Relaxed crystal structures

CsLiCdSe2 (I-4m2), relaxed in r2SCAN:
{"group": "I-4m2", "cell": {"a": 4.404, "c": 14.832}, "sites": [["Cs", "2a", 0, 0, 0], ["Cd", "2c", 0, 0.5, 0.25], ["Li", "2d", 0, 0.5, 0.75], ["Se", "4e", 0, 0, 0.3516]]}

CsYCd3S5 (R3m), relaxed in r2SCAN:
{"group": "R3m", "cell": {"a": 4.126, "c": 54.788}, "sites": [["Cs", "3a", 0, 0, 0.2864], ["Y", "3a", 0, 0, 0.8797], ["Cd", "3a", 0, 0, 0.6837], ["Cd", "3a", 0, 0, 0.4124], ["Cd", "3a", 0, 0, 0.1413], ["S", "3a", 0, 0, -0.0006], ["S", "3a", 0, 0, 0.7299], ["S", "3a", 0, 0, 0.4588], ["S", "3a", 0, 0, 0.1877], ["S", "3a", 0, 0, 0.573]]}

CsCd3ScS5 (R3m), relaxed in r2SCAN:
{"group": "R3m", "cell": {"a": 4.037, "c": 54.728}, "sites": [["Cs", "3a", 0, 0, 0.2863], ["Sc", "3a", 0, 0, 0.8813], ["Cd", "3a", 0, 0, 0.6849], ["Cd", "3a", 0, 0, 0.415], ["Cd", "3a", 0, 0, 0.1452], ["S", "3a", 0, 0, -0.0006], ["S", "3a", 0, 0, 0.731], ["S", "3a", 0, 0, 0.4612], ["S", "3a", 0, 0, 0.1914], ["S", "3a", 0, 0, 0.5722]]}

CsNaCd3S4 (R3m), relaxed in r2SCAN:
{"group": "R3m", "cell": {"a": 4.303, "c": 45.204}, "sites": [["Cs", "3a", 0, 0, 0.61], ["Na", "3a", 0, 0, 0.8761], ["Cd", "3a", 0, 0, 0.352], ["Cd", "3a", 0, 0, 0.7573], ["Cd", "3a", 0, 0, 0.1659], ["S", "3a", 0, 0, 0.0003], ["S", "3a", 0, 0, 0.4086], ["S", "3a", 0, 0, 0.8142], ["S", "3a", 0, 0, 0.2225]]}

CsLuCd3S5 (R3m), relaxed in r2SCAN:
{"group": "R3m", "cell": {"a": 4.091, "c": 54.776}, "sites": [["Cs", "3a", 0, 0, 0.2864], ["Lu", "3a", 0, 0, 0.5471], ["Cd", "3a", 0, 0, 0.6841], ["Cd", "3a", 0, 0, 0.4133], ["Cd", "3a", 0, 0, 0.1428], ["S", "3a", 0, 0, -0.0007], ["S", "3a", 0, 0, 0.7303], ["S", "3a", 0, 0, 0.4596], ["S", "3a", 0, 0, 0.189], ["S", "3a", 0, 0, 0.9062]]}
